Relaxed structures: I4/mcm Ta5Si3(101) on I4/mcm W5Si3(101)

1 cell of Ta5Si3(101) on 1 of W5Si3(101), with [1-1-1] along [1-1-1]; the film is strained by −3.3% and −3.4% in the plane and +3.1% along its normal. The learned potential PET-MAD placed the film on the substrate, for up to three pairs of terminations. DFT then relaxed up to 6 Å on each side of the interface, with the rest of the substrate held and the rest of the film rigid, and the same atoms of each slab alone.

The interface (36 Si, 30 Ta and 30 W atoms), relaxed in r2SCAN+rVV10:
96
Lattice="7.2181 0 0 0.8402 7.169 0 0 0 40.32" pbc="T T F"
W 3.081 5.732 7.149
Si 3.139 0.839 7.624
W 6.935 3.111 7.668
Si 4.581 3.942 7.921
W 0.652 0.61 8.063
W 5.751 6.215 8.179
Si 0.871 5.255 8.343
W 2.203 3.08 8.45
W 5.118 1.664 8.967
W 3.202 5.76 9.614
Si 7.371 2.312 10.051
W 6.076 4.485 10.189
W 7.827 6.947 10.291
Si 3.785 3.366 10.358
W 2.396 1.173 10.501
Si 5.232 6.829 10.715
W 1.445 4.167 11.134
W 5.266 1.805 11.778
Si 2.301 6.323 12.188
W 4.305 4.8 12.411
Si 2.941 2.616 12.527
W 6.97 6.201 12.527
W 0.613 1.516 12.643
Si 6.55 3.673 12.888
W 3.464 0.211 13.292
W 1.577 4.274 13.954
Si 5.713 0.817 14.352
W 4.436 2.96 14.617
Si 2.108 1.873 14.722
W 6.138 5.464 14.735
W 1.588 6.852 14.823
Si 3.572 5.334 15.079
W 6.994 2.677 15.435
W 3.599 0.327 16.172
Si 0.616 4.818 16.593
W 2.617 3.334 16.781
Si 1.256 1.14 16.906
W 5.289 4.697 16.925
W 6.152 0.033 17.018
Si 4.864 2.184 17.304
W 2.628 5.909 17.627
W 7.129 2.788 18.348
Si 4.86 6.463 18.777
W 2.751 1.496 18.965
Si 0.439 0.376 19.091
W 4.448 3.967 19.145
W 7.15 5.377 19.233
Si 1.881 3.826 19.526
Ta 5.327 1.192 19.902
Ta 2.761 6.023 20.574
Si 6.178 3.343 21
Ta 0.982 1.792 21.227
Ta 3.615 3.226 21.402
Si 7.668 6.81 21.378
Ta 5.366 5.706 21.525
Si 3.197 0.685 21.894
Ta 0.927 4.423 22.243
Ta 5.487 1.294 22.886
Si 3.224 5.006 23.28
Ta 1.898 7.167 23.567
Ta 2.807 2.485 23.724
Si 6.808 6.087 23.717
Ta 5.462 3.914 23.892
Si 7.481 2.372 24.16
Ta 4.502 6.841 24.582
Ta 1.104 4.589 25.213
Si 4.506 1.893 25.62
Ta 6.526 0.349 25.875
Ta 1.966 1.784 26.053
Si 6.018 5.346 26.054
Ta 3.703 4.258 26.232
Si 2.395 6.439 26.482
Ta 6.502 2.964 26.881
Ta 4.683 6.998 27.557
Si 1.572 3.521 27.955
Ta 7.486 5.705 28.207
Ta 1.17 1.017 28.38
Si 5.176 4.618 28.363
Ta 3.833 2.451 28.549
Si 5.852 0.909 28.789
Ta 2.876 5.415 29.173
Ta 6.671 3.128 29.856
Si 2.871 0.479 30.273
Ta 5.698 6.068 30.471
Ta 0.308 0.346 30.722
Si 4.355 3.879 30.672
Ta 2.038 2.833 30.846
Si 0.779 5.041 31.003
Ta 4.91 1.509 31.601
Ta 3.038 5.614 32.134
Ta 6 4.269 32.611
Si 7.226 2.046 32.721
Ta 2.339 1.034 32.96
Si 3.593 3.266 33.048
Ta 7.699 6.639 33.068
Si 5.179 6.618 33.244

The strained slab of I4/mcm Ta5Si3(101) alone (18 Si and 30 Ta atoms), relaxed in r2SCAN+rVV10:
48
Lattice="7.2181 0 0 0.8402 7.169 0 0 0 26.88" pbc="T T F"
Ta 5.059 1.089 6.932
Ta 2.827 5.993 7.426
Si 6.145 3.289 7.646
Si 7.676 6.739 7.775
Ta 3.6 3.341 7.936
Ta 0.973 1.75 7.988
Ta 5.376 5.69 8.382
Si 3.196 0.703 8.663
Ta 0.925 4.42 8.925
Ta 5.548 1.273 9.581
Si 3.248 5.003 9.963
Ta 1.072 0.002 10.232
Ta 2.864 2.528 10.38
Si 6.851 6.087 10.448
Ta 5.506 3.919 10.633
Si 0.33 2.39 10.832
Ta 4.524 6.849 11.287
Ta 1.153 4.609 11.903
Si 4.532 1.908 12.319
Ta 6.565 0.376 12.568
Ta 2.005 1.811 12.746
Si 6.057 5.373 12.747
Ta 3.742 4.285 12.925
Si 2.434 6.466 13.174
Ta 6.541 2.991 13.574
Ta 4.722 7.025 14.25
Si 1.611 3.548 14.648
Ta 7.525 5.732 14.9
Ta 1.21 1.044 15.073
Si 5.215 4.645 15.056
Ta 3.872 2.478 15.242
Si 5.891 0.936 15.482
Ta 2.916 5.441 15.866
Ta 6.71 3.155 16.549
Si 2.91 0.506 16.966
Ta 5.737 6.095 17.164
Ta 0.347 0.373 17.415
Si 4.395 3.905 17.365
Ta 2.077 2.86 17.539
Si 0.818 5.068 17.696
Ta 4.949 1.536 18.294
Ta 3.077 5.64 18.827
Ta 6.039 4.295 19.304
Si 7.265 2.073 19.414
Ta 2.378 1.061 19.653
Si 3.632 3.293 19.741
Ta 7.738 6.666 19.761
Si 5.218 6.645 19.937

The interface (36 Si, 30 Ta and 30 W atoms), relaxed in r2SCAN+rVV10:
96
Lattice="7.2181 0 0 0.8402 7.169 0 0 0 40.32" pbc="T T F"
W 6.858 3.23 7.28
Si 3.027 0.553 7.475
Si 4.474 4.111 7.452
W 0.497 0.773 7.62
Si 1.091 5.264 7.8
W 5.949 6.189 7.779
W 2.231 2.974 8.051
W 5.058 1.725 8.471
W 3.244 5.76 9.053
Si 7.347 2.296 9.652
W 6.099 4.461 9.738
W 7.815 6.931 9.804
Si 3.798 3.392 9.912
W 2.405 1.169 10.048
Si 5.229 6.816 10.252
W 1.455 4.172 10.664
W 5.268 1.801 11.291
Si 2.328 6.331 11.663
W 4.314 4.814 11.944
W 6.986 6.2 12.046
Si 2.945 2.627 12.079
W 0.613 1.516 12.174
Si 6.55 3.673 12.419
W 3.464 0.211 12.823
W 1.577 4.274 13.485
Si 5.71 0.812 13.889
W 4.436 2.959 14.149
Si 2.108 1.873 14.262
W 6.139 5.464 14.253
W 1.592 6.848 14.351
Si 3.58 5.336 14.603
W 6.997 2.678 14.97
W 3.599 0.333 15.709
Si 0.628 4.822 16.108
W 2.634 3.324 16.323
Si 1.258 1.138 16.443
W 6.155 0.031 16.547
W 5.292 4.706 16.452
Si 4.872 2.179 16.841
W 2.639 5.909 17.151
W 7.125 2.791 17.884
Si 4.885 6.488 18.327
W 2.77 1.489 18.51
Si 0.426 0.38 18.616
W 4.453 3.98 18.666
W 7.16 5.365 18.746
Si 1.891 3.823 19.034
W 5.354 1.212 19.401
Ta 2.752 6.026 20.085
Si 6.165 3.33 20.522
Ta 0.986 1.795 20.734
Ta 3.614 3.223 20.912
Si 7.654 6.818 20.869
Ta 5.362 5.715 21.036
Si 3.184 0.677 21.4
Ta 0.924 4.418 21.744
Ta 5.473 1.287 22.38
Si 3.218 5.003 22.789
Ta 1.884 7.164 23.069
Ta 2.801 2.479 23.228
Si 6.799 6.081 23.221
Ta 5.463 3.903 23.379
Si 7.472 2.362 23.668
Ta 4.495 6.837 24.088
Ta 1.106 4.582 24.707
Si 4.502 1.887 25.128
Ta 6.512 0.335 25.382
Si 6.013 5.333 25.549
Ta 1.959 1.778 25.554
Ta 3.702 4.255 25.732
Si 2.394 6.436 25.981
Ta 6.501 2.961 26.38
Ta 4.682 6.995 27.057
Si 1.571 3.518 27.455
Ta 7.485 5.702 27.707
Ta 1.163 1.002 27.884
Si 5.171 4.611 27.885
Ta 3.82 2.439 28.062
Si 5.851 0.911 28.325
Ta 2.858 5.389 28.695
Ta 6.705 3.144 29.334
Si 2.869 0.457 29.772
Ta 5.737 6.08 29.971
Si 4.381 3.881 30.153
Ta 0.316 0.349 30.275
Ta 2.071 2.825 30.415
Si 0.798 5.018 30.595
Ta 4.897 1.536 31.085
Ta 3.119 5.557 31.659
Ta 5.982 4.277 32.128
Si 7.107 2 32.366
Ta 2.259 1.067 32.516
Si 3.713 3.193 32.714
Ta 7.72 6.568 32.663
Si 5.185 6.679 32.745
Ta 1.363 3.939 33.112

The strained slab of I4/mcm Ta5Si3(101) alone (18 Si and 30 Ta atoms), relaxed in r2SCAN+rVV10:
48
Lattice="7.2181 0 0 0.8402 7.169 0 0 0 25.92" pbc="T T F"
Ta 2.72 6.012 6.543
Si 7.577 6.813 6.918
Si 6.074 3.261 6.953
Ta 3.551 3.412 7.003
Ta 0.971 1.754 7.122
Si 3.243 0.748 7.499
Ta 5.318 5.669 7.495
Ta 0.919 4.438 7.987
Ta 5.503 1.256 8.595
Si 3.219 4.981 9.075
Ta 1.913 7.163 9.26
Ta 2.843 2.488 9.384
Si 6.85 6.095 9.502
Ta 5.496 3.909 9.674
Si 0.31 2.372 9.854
Ta 4.525 6.847 10.336
Ta 1.145 4.593 10.957
Si 4.515 1.917 11.344
Ta 6.535 0.384 11.609
Ta 1.984 1.814 11.768
Si 6.05 5.373 11.799
Ta 3.728 4.293 11.967
Si 2.419 6.474 12.217
Ta 6.526 2.998 12.616
Ta 4.707 7.032 13.293
Si 1.596 3.556 13.691
Ta 7.51 5.739 13.943
Ta 1.188 1.04 14.12
Si 5.197 4.648 14.121
Ta 3.845 2.477 14.298
Si 5.877 0.948 14.561
Ta 2.884 5.427 14.931
Ta 6.73 3.181 15.57
Si 2.895 0.494 16.008
Ta 5.762 6.118 16.207
Si 4.407 3.918 16.389
Ta 0.341 0.387 16.511
Ta 2.097 2.862 16.651
Si 0.823 5.055 16.831
Ta 4.922 1.573 17.321
Ta 3.145 5.595 17.895
Ta 6.007 4.314 18.364
Si 7.132 2.037 18.601
Ta 2.284 1.105 18.752
Si 3.738 3.23 18.95
Ta 7.745 6.605 18.898
Si 5.21 6.717 18.98
Ta 1.388 3.976 19.348

The interface (36 Si, 30 Ta and 30 W atoms), relaxed in r2SCAN+rVV10:
96
Lattice="7.2181 0 0 0.8402 7.169 0 0 0 40.32" pbc="T T F"
Si 3.078 0.499 7.071
Si 4.639 4.054 7.261
W 0.588 0.555 7.381
W 5.978 6.251 7.483
W 2.308 2.836 7.713
Si 0.989 5.045 7.652
W 5.044 1.658 8.216
W 3.222 5.75 8.699
Si 7.35 2.299 9.15
W 6.102 4.467 9.467
W 7.861 6.914 9.537
Si 3.804 3.4 9.572
W 2.43 1.165 9.72
Si 5.218 6.803 9.918
W 1.445 4.147 10.303
W 5.262 1.792 10.957
Si 2.323 6.306 11.377
W 4.307 4.805 11.621
Si 2.943 2.622 11.749
W 6.973 6.207 11.739
W 0.613 1.514 11.824
Si 6.55 3.673 12.095
W 3.464 0.211 12.499
W 1.577 4.274 13.161
Si 5.71 0.812 13.565
W 4.428 2.969 13.809
Si 2.1 1.869 13.925
W 6.13 5.453 13.925
W 1.596 6.846 14.034
Si 3.576 5.334 14.28
W 6.992 2.676 14.646
W 3.6 0.325 15.384
Si 0.632 4.828 15.764
W 2.627 3.322 15.999
Si 1.26 1.133 16.114
W 5.297 4.706 16.129
W 6.15 0.034 16.208
Si 4.871 2.177 16.507
W 2.641 5.897 16.831
W 7.134 2.789 17.552
Si 4.865 6.482 18.01
W 2.769 1.479 18.173
Si 0.432 0.359 18.289
W 4.456 3.966 18.332
W 7.133 5.361 18.41
Si 1.895 3.843 18.71
W 5.358 1.205 19.055
W 2.743 6.031 19.758
Si 6.157 3.323 20.201
Ta 0.977 1.797 20.389
Si 7.656 6.808 20.516
Ta 3.608 3.206 20.572
Ta 5.334 5.709 20.678
Si 3.16 0.657 21.033
Ta 0.945 4.417 21.369
Ta 5.458 1.264 22.031
Si 3.207 4.985 22.467
Ta 1.886 7.15 22.718
Ta 2.789 2.46 22.874
Si 6.8 6.061 22.86
Ta 5.449 3.891 23.016
Si 7.457 2.345 23.305
Ta 4.493 6.82 23.727
Ta 1.091 4.556 24.351
Si 4.496 1.866 24.77
Ta 6.502 0.308 25.03
Ta 1.95 1.751 25.194
Si 5.998 5.309 25.193
Ta 3.677 4.221 25.376
Si 2.39 6.415 25.621
Ta 6.497 2.939 26.021
Ta 4.678 6.973 26.697
Si 1.567 3.497 27.096
Ta 7.481 5.68 27.347
Ta 1.159 0.981 27.525
Si 5.168 4.589 27.525
Ta 3.816 2.418 27.703
Si 5.832 0.868 27.954
Ta 2.852 5.361 28.338
Ta 6.7 3.103 28.992
Si 2.849 0.404 29.42
Ta 5.731 6.049 29.633
Si 4.37 3.882 29.807
Ta 0.301 0.263 29.858
Ta 2.094 2.79 30.02
Si 0.759 4.952 30.316
Ta 4.818 1.531 30.704
Ta 3.085 5.545 31.351
Si 7.206 2.075 31.577
Ta 5.853 4.265 31.857
Ta 2.241 1.066 32.229
Ta 7.637 6.654 32.292
Si 3.56 3.29 32.589
Si 5.09 6.652 32.67
Ta 1.183 3.941 32.838
Ta 5.337 1.726 33.33

The strained slab of I4/mcm Ta5Si3(101) alone (18 Si and 30 Ta atoms), relaxed in r2SCAN+rVV10:
48
Lattice="7.2181 0 0 0.8402 7.169 0 0 0 26.88" pbc="T T F"
Si 6.062 3.351 6.956
Ta 3.529 3.322 7.081
Si 7.671 6.728 7.086
Ta 0.857 1.792 7.158
Ta 5.277 5.702 7.519
Si 3.133 0.735 7.565
Ta 0.993 4.396 8.039
Ta 5.479 1.283 8.543
Si 3.243 4.941 9.175
Ta 1.947 7.155 9.308
Ta 2.858 2.475 9.452
Si 6.852 6.097 9.46
Ta 5.524 3.905 9.671
Si 0.297 2.331 9.867
Ta 4.539 6.857 10.317
Ta 1.106 4.555 10.968
Si 4.523 1.89 11.393
Ta 6.538 0.343 11.603
Ta 1.982 1.772 11.783
Si 6.029 5.353 11.803
Ta 3.711 4.25 11.968
Si 2.417 6.439 12.223
Ta 6.524 2.963 12.623
Ta 4.705 6.997 13.299
Si 1.594 3.52 13.697
Ta 7.508 5.704 13.949
Ta 1.186 1.005 14.127
Si 5.194 4.613 14.127
Ta 3.842 2.442 14.305
Si 5.859 0.892 14.556
Ta 2.878 5.385 14.94
Ta 6.727 3.127 15.594
Si 2.876 0.428 16.022
Ta 5.758 6.072 16.235
Si 4.396 3.905 16.409
Ta 0.328 0.286 16.46
Ta 2.12 2.813 16.622
Si 0.785 4.976 16.918
Ta 4.844 1.554 17.306
Ta 3.112 5.569 17.953
Si 7.233 2.099 18.179
Ta 5.88 4.289 18.459
Ta 2.267 1.09 18.831
Ta 7.663 6.678 18.894
Si 3.586 3.314 19.191
Si 5.117 6.676 19.272
Ta 1.21 3.965 19.44
Ta 5.364 1.75 19.932
